Relaxed structures: I-4 Ni3P(100) on Fd-3m Si(100)

2 cells of Ni3P(100) on 5 of Si(100), with [001] along [01-3]; the film is strained by −0.5% and −2.9% in the plane and +2.6% along its normal. The learned potential PET-MAD placed the film on the substrate, for up to three pairs of terminations. DFT then relaxed up to 6 Å on each side of the interface, with the rest of the substrate held and the rest of the film rigid, and the same atoms of each slab alone.

The interface (10 H, 72 Ni, 24 P and 85 Si atoms), relaxed in r2SCAN+rVV10:
191
Lattice="3.8403 7.6806 0 -7.6806 3.8403 0 0 0 50.4" pbc="T T F"
H -1.918 1.659 6.805
H -5.758 5.5 6.805
H -1.918 5.5 6.805
H 1.923 5.5 6.805
H -1.918 9.34 6.805
H -5.766 3.691 7.955
H -1.926 3.691 7.955
H -5.766 7.531 7.955
H -1.926 7.531 7.955
H 1.915 7.531 7.955
Si -1.921 2.223 8.178
Si -5.761 6.063 8.178
Si -1.92 6.063 8.178
Si 1.92 6.063 8.178
Si -1.921 9.904 8.178
Si -0.001 1.895 9.47
Si -3.842 5.736 9.47
Si -0.001 5.736 9.47
Si -3.842 9.576 9.47
Si -0.001 9.576 9.47
Si -3.84 3.818 10.826
Si 0 3.818 10.826
Si -3.84 7.658 10.826
Si 0 7.658 10.826
Si -3.84 11.498 10.826
Si -5.761 3.842 12.182
Si -1.921 3.842 12.182
Si 1.92 3.842 12.182
Si -1.921 7.683 12.182
Si 1.92 7.683 12.182
Si -1.92 1.92 13.537
Si -5.76 5.76 13.537
Si -1.92 5.76 13.537
Si 1.92 5.76 13.537
Si -1.92 9.601 13.537
Si -3.84 1.92 14.894
Si 0 1.92 14.894
Si -3.84 5.76 14.894
Si 0 5.76 14.894
Si -3.84 9.601 14.894
Si 0 0 16.252
Si -3.84 3.84 16.252
Si 0 3.84 16.252
Si -3.84 7.681 16.252
Si 0 7.681 16.252
Si -5.76 3.84 17.61
Si -1.92 3.84 17.61
Si 1.92 3.84 17.61
Si -1.92 7.681 17.61
Si 1.92 7.681 17.61
Si -1.92 1.92 18.968
Si -5.76 5.76 18.968
Si -1.92 5.76 18.968
Si 1.92 5.76 18.968
Si -1.92 9.601 18.968
Si -3.84 1.92 20.325
Si 0 1.92 20.325
Si -3.84 5.76 20.325
Si 0 5.76 20.325
Si -3.84 9.601 20.325
Si 0 0 21.683
Si -3.84 3.84 21.683
Si 0 3.84 21.683
Si -3.84 7.681 21.683
Si 0 7.681 21.683
Si -5.76 3.84 23.041
Si -1.92 3.84 23.041
Si 1.92 3.84 23.041
Si -1.92 7.681 23.041
Si 1.92 7.681 23.041
Si -1.92 1.92 24.399
Si -5.76 5.76 24.399
Si -1.92 5.76 24.399
Si 1.92 5.76 24.399
Si -1.92 9.601 24.399
Si -3.837 2.003 25.743
Si 0.018 5.765 25.744
Si -3.849 9.546 25.719
Si -0.006 1.899 25.767
Si -3.854 5.733 25.806
Si 0.067 7.751 27.009
Si 0.005 3.841 27.121
Si 3.768 7.594 27.062
Si -3.833 7.678 27.135
Si -3.867 3.839 27.252
Si -1.811 7.61 28.359
Si -5.912 3.676 28.488
Si 1.936 4.031 28.504
Si 1.894 7.824 28.496
Si -1.879 3.871 28.575
Si -6.563 5.774 29.332
Si -1.138 5.831 29.75
Si 1.269 5.96 29.758
Si -1.321 1.982 29.879
Si -1.41 9.268 29.945
Ni -5.034 6.975 30.676
Ni -2.881 10.838 30.716
P -3.438 8.522 30.921
Ni -1.876 4.042 30.975
P -5.199 4.749 31.064
Ni 0.118 8.044 31.14
Ni -4.09 2.901 31.436
Ni 0.521 1.896 31.542
Ni -2.204 6.778 31.525
Ni 2.514 5.764 31.64
Ni 0.035 5.591 31.814
Ni -1.89 1.693 32.024
P 1.373 3.884 32.34
P 3.343 7.683 32.328
Ni -3.777 5.25 32.507
Ni -1.95 9.084 32.456
P -2.594 3.494 33.044
Ni -6.081 3.96 33.005
P -0.681 7.331 33.044
Ni -4.165 7.752 32.961
Ni -0.433 3.432 33.405
Ni 1.477 7.284 33.416
Ni -1.729 5.507 33.784
Ni 0.13 9.352 33.787
Ni -5.858 6.169 33.934
Ni -3.939 9.985 33.947
Ni -0.507 1.14 34.237
Ni 1.409 4.991 34.238
P -3.778 6.289 34.562
P -1.863 10.132 34.557
Ni -4.117 4.047 34.681
Ni -2.197 7.887 34.653
Ni -1.999 2.998 35.272
Ni -0.087 6.841 35.281
P -0.428 4.601 35.393
P 1.488 8.446 35.386
Ni -6.51 4.159 35.701
Ni -4.591 7.998 35.692
Ni 0.696 2.863 35.992
Ni 2.611 6.708 35.993
Ni -2.254 5.728 36.173
Ni -0.331 9.568 36.181
Ni -4.712 5.591 36.496
Ni -2.792 9.432 36.496
P -3.367 3.843 36.898
P -1.447 7.684 36.898
Ni -0.972 1.374 36.964
Ni 0.948 5.214 36.964
Ni -1.248 3.906 37.506
Ni 0.672 7.746 37.506
P -5.507 7.315 37.572
P -3.587 11.155 37.572
Ni -5.219 3.45 37.974
Ni -3.299 7.29 37.974
Ni -6.592 5.498 38.302
Ni -4.672 9.338 38.302
Ni -2.966 2.292 38.481
Ni -1.046 6.132 38.481
Ni -3.352 4.986 38.765
Ni -1.432 8.826 38.765
P -0.914 2.452 39.107
P 1.006 6.293 39.107
Ni 0.665 4.064 39.206
Ni 2.585 7.904 39.206
Ni -4.903 6.825 39.764
Ni -2.982 10.665 39.764
P -5.213 4.586 39.892
P -3.293 8.426 39.892
Ni -1.716 4.151 40.279
Ni 0.204 7.992 40.279
Ni -4.04 2.882 40.532
Ni -2.12 6.722 40.532
Ni 0.63 1.851 40.663
Ni 2.55 5.691 40.663
Ni -1.827 1.758 41.087
Ni 0.093 5.598 41.087
P 1.429 3.813 41.368
Ni -3.809 5.22 41.401
P 3.349 7.654 41.368
Ni -1.889 9.06 41.401
Ni -5.988 3.878 41.949
Ni -4.068 7.718 41.949
P -2.549 3.449 42.256
P -0.629 7.289 42.256
Ni -0.379 3.453 42.472
Ni 1.541 7.294 42.472
Ni -1.841 5.517 42.854
Ni -5.79 6.17 42.907
Ni 0.08 9.357 42.854
Ni -3.87 10.011 42.907
Ni -0.274 1.132 43.077
Ni 1.646 4.972 43.077
Ni -4.131 4.126 43.56
P -3.736 6.332 43.638
Ni -2.211 7.967 43.56
P -1.816 10.172 43.638

The strained slab of I-4 Ni3P(100) alone (72 Ni and 24 P atoms), relaxed in r2SCAN+rVV10:
96
Lattice="3.8403 7.6806 0 -7.6806 3.8403 0 0 0 25.92" pbc="T T F"
P -5.229 4.671 6.548
P -3.309 8.512 6.549
Ni -4.83 6.88 6.615
Ni -2.91 10.721 6.615
Ni -1.846 4.31 7.11
Ni 0.074 8.15 7.11
Ni 0.678 1.859 7.342
Ni -4.121 2.933 7.272
Ni 2.598 5.7 7.342
Ni -2.201 6.774 7.272
Ni -1.874 1.796 7.729
Ni 0.046 5.636 7.728
P 1.366 3.902 7.924
P 3.287 7.742 7.925
Ni -3.921 5.247 8.222
Ni -2 9.088 8.222
P -2.675 3.473 8.823
Ni -6.073 3.941 8.779
P -0.755 7.314 8.823
Ni -4.153 7.782 8.779
Ni -0.438 3.474 9.098
Ni 1.482 7.315 9.098
Ni -1.83 5.496 9.521
Ni 0.091 9.336 9.521
Ni -5.894 6.206 9.636
Ni -3.974 10.046 9.636
Ni -0.515 1.158 9.908
Ni 1.405 4.998 9.907
P -3.826 6.294 10.308
P -1.906 10.134 10.308
Ni -4.139 4.045 10.425
Ni -2.22 7.885 10.425
Ni -1.996 3.011 10.994
Ni -0.076 6.851 10.994
P -0.421 4.617 11.089
P 1.499 8.457 11.089
Ni -6.541 4.185 11.421
Ni -4.621 8.025 11.421
Ni 0.679 2.876 11.71
Ni 2.599 6.717 11.71
Ni -2.251 5.735 11.905
Ni -0.331 9.575 11.905
Ni -4.727 5.603 12.222
Ni -2.807 9.443 12.222
P -3.381 3.855 12.624
P -1.461 7.695 12.624
Ni -0.987 1.385 12.69
Ni 0.934 5.226 12.69
Ni -1.262 3.917 13.232
Ni 0.658 7.758 13.232
P -5.521 7.327 13.298
P -3.601 11.167 13.298
Ni -5.234 3.462 13.699
Ni -3.314 7.302 13.699
Ni -6.606 5.509 14.028
Ni -4.686 9.35 14.028
Ni -2.98 2.303 14.207
Ni -1.06 6.144 14.207
Ni -3.367 4.998 14.491
Ni -1.446 8.838 14.491
P -0.929 2.464 14.833
P 0.991 6.304 14.833
Ni 0.651 4.075 14.932
Ni 2.571 7.916 14.932
Ni -4.917 6.837 15.49
Ni -2.997 10.677 15.49
P -5.228 4.597 15.618
P -3.308 8.438 15.618
Ni -1.731 4.163 16.005
Ni 0.189 8.003 16.005
Ni -4.055 2.893 16.258
Ni -2.135 6.734 16.258
Ni 0.616 1.863 16.389
Ni 2.536 5.703 16.389
Ni -1.842 1.77 16.812
Ni 0.078 5.61 16.812
P 1.414 3.825 17.094
Ni -3.824 5.231 17.127
P 3.335 7.665 17.094
Ni -1.904 9.071 17.127
Ni -6.003 3.889 17.675
Ni -4.082 7.73 17.675
P -2.563 3.461 17.982
P -0.643 7.301 17.982
Ni -0.393 3.465 18.198
Ni 1.527 7.305 18.198
Ni -1.855 5.529 18.58
Ni -5.805 6.182 18.633
Ni 0.065 9.369 18.58
Ni -3.884 10.022 18.633
Ni -0.288 1.143 18.803
Ni 1.632 4.984 18.803
Ni -4.145 4.138 19.286
Ni -2.225 7.978 19.286
P -3.75 6.344 19.364
P -1.83 10.184 19.364

The interface (10 H, 72 Ni, 24 P and 85 Si atoms), relaxed in r2SCAN+rVV10:
191
Lattice="3.8403 7.6806 0 -7.6806 3.8403 0 0 0 50.4" pbc="T T F"
H -1.918 1.659 6.769
H -5.758 5.5 6.769
H -1.918 5.5 6.769
H 1.923 5.5 6.769
H -1.918 9.34 6.769
H -5.766 3.691 7.919
H -1.926 3.691 7.919
H -5.766 7.531 7.919
H -1.926 7.531 7.919
H 1.915 7.531 7.919
Si -1.921 2.223 8.143
Si -5.761 6.063 8.143
Si -1.92 6.063 8.143
Si 1.92 6.063 8.143
Si -1.921 9.904 8.143
Si -0.001 1.895 9.434
Si -3.842 5.736 9.434
Si -0.001 5.736 9.434
Si -3.842 9.576 9.434
Si -0.001 9.576 9.434
Si -3.84 3.818 10.791
Si 0 3.818 10.791
Si -3.84 7.658 10.791
Si 0 7.658 10.791
Si -3.84 11.498 10.791
Si -5.761 3.842 12.147
Si -1.921 3.842 12.147
Si 1.92 3.842 12.147
Si -1.921 7.683 12.147
Si 1.92 7.683 12.147
Si -1.92 1.92 13.501
Si -5.76 5.76 13.501
Si -1.92 5.76 13.501
Si 1.92 5.76 13.501
Si -1.92 9.601 13.501
Si -3.84 1.92 14.859
Si 0 1.92 14.859
Si -3.84 5.76 14.859
Si 0 5.76 14.859
Si -3.84 9.601 14.859
Si 0 0 16.217
Si -3.84 3.84 16.217
Si 0 3.84 16.217
Si -3.84 7.681 16.217
Si 0 7.681 16.217
Si -5.76 3.84 17.575
Si -1.92 3.84 17.575
Si 1.92 3.84 17.575
Si -1.92 7.681 17.575
Si 1.92 7.681 17.575
Si -1.92 1.92 18.933
Si -5.76 5.76 18.933
Si -1.92 5.76 18.933
Si 1.92 5.76 18.933
Si -1.92 9.601 18.933
Si -3.84 1.92 20.29
Si 0 1.92 20.29
Si -3.84 5.76 20.29
Si 0 5.76 20.29
Si -3.84 9.601 20.29
Si 0 0 21.648
Si -3.84 3.84 21.648
Si 0 3.84 21.648
Si -3.84 7.681 21.648
Si 0 7.681 21.648
Si -5.76 3.84 23.006
Si -1.92 3.84 23.006
Si 1.92 3.84 23.006
Si -1.92 7.681 23.006
Si 1.92 7.681 23.006
Si -1.92 1.92 24.363
Si -5.76 5.76 24.363
Si -1.92 5.76 24.363
Si 1.92 5.76 24.363
Si -1.92 9.601 24.363
Si -0.023 1.883 25.662
Si -3.813 5.782 25.658
Si 0.004 9.587 25.747
Si -0.004 5.756 25.765
Si -3.843 9.546 25.792
Si 0.09 3.75 27.042
Si -3.768 3.902 27.001
Si 3.805 7.691 27.064
Si -3.871 7.563 27.171
Si -0.078 7.692 27.171
Si -5.706 4.472 28.156
Si -1.836 3.81 28.347
Si -5.781 6.953 28.486
Si 1.898 7.61 28.474
Si -2.005 7.582 28.619
Si -2.128 1.94 29.699
Si -1.218 5.601 29.695
Si -2.158 10.455 29.842
Si 2.19 5.862 30.094
Si 0.207 2.04 30.33
Ni -3.352 8.629 30.298
Ni -5.472 4.813 30.471
Ni 1.746 3.732 30.654
Ni 3.712 7.555 30.957
Ni -3.828 2.827 31.107
P -3.435 5.109 31.118
Ni -1.972 6.753 31.387
P -1.472 8.905 31.409
Ni 0.283 5.641 31.548
Ni -1.589 1.808 31.915
P -0.028 3.487 32.125
P 1.845 7.224 32.07
Ni -4.267 6.784 32.281
Ni -2.253 10.649 32.442
Ni -4.562 9.296 32.463
Ni -1.88 4.485 32.621
Ni -6.553 5.508 32.608
Ni 0.093 8.309 32.752
Ni -4.266 4.374 33.11
Ni -2.383 8.195 33.261
P -2.972 2.625 33.505
P -1.026 6.394 33.486
Ni 1.426 4.019 33.569
Ni 3.285 7.828 33.609
Ni 1.078 6.467 34.038
Ni -0.857 2.711 34.129
P -5.08 6.088 34.203
P -3.221 9.932 34.246
Ni -2.882 6.029 34.586
Ni -0.96 9.879 34.605
Ni -6.163 4.271 34.914
Ni -4.265 8.093 34.941
Ni -0.635 4.898 35.088
Ni 1.285 8.713 35.083
Ni -2.968 3.736 35.411
Ni -1.044 7.559 35.387
P -0.489 1.207 35.702
P 1.425 5.046 35.703
Ni 1.09 2.814 35.804
Ni 2.989 6.648 35.833
Ni -4.48 5.591 36.431
Ni -2.56 9.431 36.431
P -4.822 3.361 36.543
P -2.902 7.202 36.543
Ni -1.291 2.908 36.849
Ni 0.629 6.748 36.849
Ni -1.773 5.459 37.145
Ni 0.147 9.3 37.145
Ni -6.641 4.481 37.324
Ni -4.721 8.322 37.324
Ni 0.503 4.346 37.652
Ni 2.423 8.186 37.652
Ni -3.437 3.969 38.12
P -5.832 6.438 38.054
Ni -1.517 7.809 38.12
P -3.912 10.278 38.054
P -2.237 2.238 38.723
P -0.317 6.078 38.723
Ni -3.686 6.486 38.652
Ni -1.766 10.326 38.652
Ni -0.013 2.219 39.095
Ni 1.907 6.059 39.095
Ni -1.411 4.264 39.452
Ni 0.509 8.105 39.452
Ni -5.389 4.878 39.587
Ni -3.469 8.718 39.587
Ni 1.845 3.757 39.881
Ni 3.765 7.597 39.881
P -3.346 5.067 40.3
P -1.426 8.907 40.3
Ni -3.706 2.841 40.387
Ni -1.786 6.682 40.387
Ni -1.627 1.746 40.886
Ni 0.293 5.586 40.886
P -0.041 3.364 41.011
P 1.879 7.204 41.011
Ni -4.191 6.796 41.348
Ni -2.271 10.636 41.348
Ni -6.536 5.489 41.559
Ni -4.616 9.329 41.559
Ni -1.758 4.5 41.909
Ni 0.162 8.34 41.909
Ni -4.23 4.426 42.229
Ni -2.31 8.266 42.229
Ni 1.349 3.955 42.505
Ni 3.269 7.795 42.505
P -2.807 2.659 42.72
P -0.886 6.499 42.72
Ni -0.662 2.485 43.007
Ni 1.258 6.325 43.007
Ni -2.905 6.18 43.328
Ni -0.985 10.021 43.328
P -5.17 6.164 43.36
P -3.25 10.004 43.36
Ni -6.231 4.34 43.662
Ni -4.311 8.18 43.662

The strained slab of I-4 Ni3P(100) alone (72 Ni and 24 P atoms), relaxed in r2SCAN+rVV10:
96
Lattice="3.8403 7.6806 0 -7.6806 3.8403 0 0 0 25.92" pbc="T T F"
Ni -5.359 4.872 6.588
Ni -3.439 8.712 6.588
P -3.305 5.145 6.745
P -1.384 8.985 6.745
Ni -5.765 7.527 6.797
Ni -3.845 11.367 6.797
Ni -3.721 2.88 7.026
Ni -1.801 6.72 7.026
P -0.023 3.349 7.465
P 1.897 7.189 7.465
Ni -1.528 1.759 7.582
Ni 0.392 5.599 7.582
Ni -4.079 6.748 8.073
Ni -2.158 10.588 8.073
Ni -1.798 4.404 8.217
Ni 0.122 8.244 8.217
Ni -6.643 5.489 8.342
Ni -4.723 9.329 8.342
Ni -4.221 4.387 8.848
Ni -2.301 8.227 8.848
P -2.93 2.558 9.102
P -1.01 6.398 9.102
Ni 1.3 3.946 9.271
Ni 3.22 7.787 9.271
Ni -0.836 2.661 9.791
Ni 1.084 6.501 9.791
P -5.107 6.067 9.88
P -3.186 9.908 9.88
Ni -2.851 6.027 10.232
Ni -0.931 9.868 10.232
Ni -6.179 4.221 10.572
Ni -4.258 8.061 10.573
Ni -0.651 4.883 10.716
Ni 1.27 8.723 10.716
Ni -2.955 3.71 11.029
Ni -1.035 7.55 11.029
P -0.503 1.171 11.348
P 1.417 5.012 11.348
Ni 1.085 2.771 11.478
Ni 3.005 6.611 11.477
Ni -4.467 5.573 12.071
Ni -2.547 9.414 12.071
P -4.809 3.344 12.182
P -2.889 7.184 12.182
Ni -1.278 2.891 12.488
Ni 0.642 6.731 12.488
Ni -1.76 5.442 12.785
Ni 0.16 9.282 12.785
Ni -6.628 4.464 12.964
Ni -4.708 8.304 12.964
Ni 0.516 4.328 13.292
Ni 2.436 8.169 13.292
P -5.819 6.42 13.693
P -3.899 10.261 13.693
Ni -3.425 3.951 13.76
Ni -1.504 7.791 13.76
Ni -3.673 6.468 14.292
Ni -1.753 10.308 14.292
P -2.224 2.22 14.363
P -0.304 6.06 14.363
Ni 0 2.201 14.734
Ni 1.92 6.042 14.734
Ni -1.398 4.247 15.092
Ni 0.522 8.087 15.092
Ni -5.376 4.86 15.227
Ni -3.456 8.7 15.227
Ni 1.858 3.739 15.52
Ni 3.778 7.58 15.52
P -3.333 5.049 15.94
P -1.413 8.889 15.94
Ni -3.693 2.824 16.026
Ni -1.773 6.664 16.026
Ni -1.614 1.728 16.525
Ni 0.306 5.569 16.525
P -0.028 3.346 16.65
P 1.892 7.186 16.65
Ni -4.178 6.778 16.988
Ni -2.258 10.618 16.988
Ni -6.523 5.471 17.199
Ni -4.603 9.311 17.199
Ni -1.745 4.482 17.548
Ni 0.175 8.323 17.548
Ni -4.217 4.408 17.868
Ni -2.297 8.249 17.868
Ni 1.362 3.937 18.144
Ni 3.282 7.778 18.144
P -2.793 2.641 18.36
P -0.873 6.481 18.36
Ni -0.649 2.467 18.647
Ni 1.271 6.308 18.647
P -5.157 6.146 19
Ni -2.892 6.163 18.968
P -3.237 9.986 19
Ni -0.972 10.003 18.968
Ni -6.218 4.322 19.301
Ni -4.298 8.163 19.301

The interface (10 H, 72 Ni, 24 P and 85 Si atoms), relaxed in r2SCAN+rVV10:
191
Lattice="3.8403 7.6806 0 -7.6806 3.8403 0 0 0 50.4" pbc="T T F"
H -1.918 1.659 6.869
H -5.758 5.5 6.869
H -1.918 5.5 6.869
H 1.923 5.5 6.869
H -1.918 9.34 6.869
H -5.766 3.691 8.019
H -1.926 3.691 8.019
H -5.766 7.531 8.019
H -1.926 7.531 8.019
H 1.915 7.531 8.019
Si -1.921 2.223 8.243
Si -5.761 6.063 8.243
Si -1.92 6.063 8.243
Si 1.92 6.063 8.243
Si -1.921 9.904 8.243
Si -0.001 1.895 9.534
Si -3.842 5.736 9.534
Si -0.001 5.736 9.534
Si -3.842 9.576 9.534
Si -0.001 9.576 9.534
Si -3.84 3.818 10.89
Si 0 3.818 10.89
Si -3.84 7.658 10.89
Si 0 7.658 10.89
Si -3.84 11.498 10.89
Si -5.761 3.842 12.246
Si -1.921 3.842 12.246
Si 1.92 3.842 12.246
Si -1.921 7.683 12.246
Si 1.92 7.683 12.246
Si -1.92 1.92 13.601
Si -5.76 5.76 13.601
Si -1.92 5.76 13.601
Si 1.92 5.76 13.601
Si -1.92 9.601 13.601
Si -3.84 1.92 14.959
Si 0 1.92 14.959
Si -3.84 5.76 14.959
Si 0 5.76 14.959
Si -3.84 9.601 14.959
Si 0 0 16.317
Si -3.84 3.84 16.317
Si 0 3.84 16.317
Si -3.84 7.681 16.317
Si 0 7.681 16.317
Si -5.76 3.84 17.674
Si -1.92 3.84 17.674
Si 1.92 3.84 17.674
Si -1.92 7.681 17.674
Si 1.92 7.681 17.674
Si -1.92 1.92 19.032
Si -5.76 5.76 19.032
Si -1.92 5.76 19.032
Si 1.92 5.76 19.032
Si -1.92 9.601 19.032
Si -3.84 1.92 20.39
Si 0 1.92 20.39
Si -3.84 5.76 20.39
Si 0 5.76 20.39
Si -3.84 9.601 20.39
Si 0 0 21.747
Si -3.84 3.84 21.747
Si 0 3.84 21.747
Si -3.84 7.681 21.747
Si 0 7.681 21.747
Si -5.76 3.84 23.105
Si -1.92 3.84 23.105
Si 1.92 3.84 23.105
Si -1.92 7.681 23.105
Si 1.92 7.681 23.105
Si -1.92 1.92 24.463
Si -5.76 5.76 24.463
Si -1.92 5.76 24.463
Si 1.92 5.76 24.463
Si -1.92 9.601 24.463
Si -3.833 1.95 25.781
Si -0.008 1.894 25.829
Si -3.848 5.771 25.832
Si 0.009 5.796 25.806
Si -3.845 9.579 25.845
Si 0.041 3.86 27.128
Si 0.091 7.745 27.136
Si -3.908 3.836 27.165
Si 3.761 7.646 27.226
Si -3.803 7.661 27.24
Si -1.942 3.701 28.403
Si -1.788 7.714 28.462
Si -5.837 3.828 28.553
Si -5.744 7.689 28.595
Si 1.877 7.642 28.674
Si -1.094 5.708 29.558
Si -6.635 5.838 29.694
Si -1.335 1.967 29.893
Si -2.481 9.673 29.948
Si 1.288 5.538 30.087
Ni -2.576 4.204 30.525
Ni -1.225 8.018 30.651
Ni -5.513 4.084 30.832
Ni 1.822 7.572 30.993
Ni -3.731 8.078 30.993
Ni -0.05 3.634 31.218
P -4.169 2.311 31.256
P -2.429 6.227 31.397
Ni -0.213 6.104 31.771
P -4.544 9.819 31.882
Ni -2.151 2.338 31.959
P -6.343 5.844 31.993
Ni -4.226 5.842 32.44
Ni -2.303 9.713 32.353
Ni 0.077 0.22 32.641
Ni 2.015 4.091 32.631
Ni -1.953 4.626 32.919
Ni -0.035 8.415 32.853
Ni -4.28 3.513 33.133
Ni -2.384 7.408 33.225
P 0.098 4.822 33.508
Ni 1.661 6.477 33.476
P -1.832 0.983 33.562
Ni -0.212 2.592 33.554
Ni -5.807 5.348 34.235
Ni -3.92 9.26 34.179
P -6.14 3.135 34.293
P -4.253 7.02 34.329
Ni -2.641 2.697 34.646
Ni -0.698 6.52 34.639
Ni -3.124 5.255 34.928
Ni -1.168 9.078 34.902
Ni -0.258 0.402 35.1
Ni 1.633 4.267 35.085
Ni -0.829 4.113 35.425
Ni 1.106 7.944 35.443
P 0.519 2.373 35.83
P 2.445 6.21 35.832
Ni -4.777 3.731 35.9
Ni -2.846 7.594 35.893
Ni -5.047 6.272 36.437
Ni -3.126 10.112 36.437
P -3.545 2.001 36.504
P -1.625 5.841 36.504
Ni -1.337 1.976 36.905
Ni 0.583 5.816 36.905
Ni -2.71 4.023 37.233
Ni -0.79 7.864 37.233
Ni -6.766 4.655 37.412
Ni -4.846 8.496 37.412
Ni 0.497 3.52 37.708
Ni 2.417 7.36 37.708
P -4.7 4.802 38.017
P -2.78 8.643 38.017
Ni -5.04 2.571 38.124
Ni -3.12 6.411 38.124
Ni -2.937 1.491 38.707
Ni -1.017 5.331 38.707
P -1.349 3.103 38.847
P 0.571 6.943 38.847
Ni -5.514 6.516 39.159
Ni -3.594 10.356 39.159
Ni -0.198 1.377 39.468
Ni 1.722 5.217 39.468
Ni -3.174 4.227 39.613
Ni -1.254 8.067 39.613
Ni -5.647 4.147 39.953
Ni -3.727 7.987 39.953
P -4.264 2.357 40.305
P -2.344 6.197 40.305
Ni 0.064 3.732 40.378
Ni 1.984 7.572 40.378
Ni -2.119 2.367 40.902
Ni -0.199 6.207 40.902
P -6.449 5.836 41.075
P -4.529 9.676 41.075
Ni -4.212 5.889 41.325
Ni -2.292 9.729 41.325
Ni -1.877 4.607 41.835
Ni 0.043 8.447 41.835
Ni -7.567 4.003 41.962
Ni -5.646 7.844 41.962
Ni -4.33 3.582 42.115
Ni -2.409 7.422 42.115
Ni -0.252 2.631 42.599
Ni 1.669 6.471 42.599
P -1.805 0.954 42.693
P 0.115 4.794 42.693
Ni -5.729 5.412 43.155
Ni -3.809 9.252 43.155
Ni -2.68 2.713 43.39
P -6.072 3.263 43.445
Ni -0.76 6.553 43.39
P -4.152 7.103 43.445
Ni -3.192 5.263 43.582
Ni -1.272 9.103 43.582

The strained slab of I-4 Ni3P(100) alone (72 Ni and 24 P atoms), relaxed in r2SCAN+rVV10:
96
Lattice="3.8403 7.6806 0 -7.6806 3.8403 0 0 0 25.92" pbc="T T F"
Ni -3.073 4.305 6.551
Ni -1.153 8.145 6.551
P -4.17 2.401 6.904
Ni -5.522 4.207 6.883
P -2.25 6.242 6.904
Ni -3.602 8.047 6.883
Ni -0.208 3.773 7.255
Ni 1.712 7.613 7.255
P -6.466 6.003 7.522
P -4.546 9.843 7.522
Ni -2.174 2.435 7.744
Ni -0.254 6.275 7.744
Ni -4.226 5.934 8.019
Ni -2.306 9.774 8.019
Ni -7.522 4.113 8.346
Ni -5.601 7.953 8.346
Ni -1.981 4.714 8.672
Ni -0.06 8.555 8.672
Ni -4.268 3.551 8.905
Ni -2.348 7.392 8.905
P -1.809 0.958 9.236
P 0.111 4.798 9.236
Ni -0.213 2.544 9.365
Ni 1.707 6.385 9.365
Ni -5.764 5.395 9.902
Ni -3.844 9.235 9.902
P -6.132 3.172 9.974
P -4.212 7.012 9.974
Ni -2.626 2.695 10.368
Ni -0.706 6.536 10.368
Ni -3.128 5.26 10.668
Ni -1.208 9.101 10.668
Ni -0.259 0.401 10.801
Ni 1.661 4.242 10.801
Ni -0.817 4.121 11.16
Ni 1.103 7.962 11.16
P 0.532 2.363 11.545
P 2.452 6.204 11.545
Ni -4.79 3.743 11.621
Ni -2.869 7.583 11.621
P -3.545 2.004 12.223
P -1.625 5.845 12.223
Ni -5.047 6.276 12.157
Ni -3.127 10.116 12.157
Ni -1.338 1.979 12.624
Ni 0.582 5.82 12.624
Ni -2.71 4.027 12.952
Ni -0.79 7.867 12.952
Ni -6.766 4.659 13.132
Ni -4.846 8.5 13.132
Ni 0.496 3.524 13.427
Ni 2.417 7.364 13.427
P -4.7 4.806 13.736
P -2.78 8.646 13.736
Ni -5.04 2.575 13.844
Ni -3.12 6.415 13.844
Ni -2.938 1.494 14.426
Ni -1.017 5.335 14.426
P -1.349 3.107 14.567
P 0.571 6.947 14.567
Ni -5.514 6.52 14.878
Ni -3.594 10.36 14.878
Ni -0.198 1.381 15.188
Ni 1.722 5.221 15.188
Ni -3.174 4.231 15.332
Ni -1.254 8.071 15.332
Ni -5.647 4.151 15.672
Ni -3.727 7.991 15.672
P -4.264 2.361 16.025
P -2.344 6.201 16.025
Ni 0.064 3.735 16.097
Ni 1.984 7.576 16.097
Ni -2.119 2.37 16.622
Ni -0.199 6.211 16.622
P -6.449 5.839 16.794
P -4.529 9.68 16.794
Ni -4.212 5.893 17.044
Ni -2.292 9.733 17.044
Ni -1.877 4.611 17.554
Ni 0.043 8.451 17.554
Ni -7.567 4.007 17.681
Ni -5.647 7.848 17.681
Ni -4.33 3.586 17.835
Ni -2.41 7.426 17.835
Ni -0.252 2.635 18.319
Ni 1.668 6.475 18.319
P -1.805 0.957 18.413
P 0.115 4.798 18.413
Ni -5.729 5.415 18.874
Ni -3.809 9.256 18.874
Ni -2.68 2.717 19.11
Ni -0.76 6.557 19.11
P -6.072 3.266 19.164
P -4.152 7.107 19.164
Ni -3.193 5.267 19.302
Ni -1.272 9.107 19.302
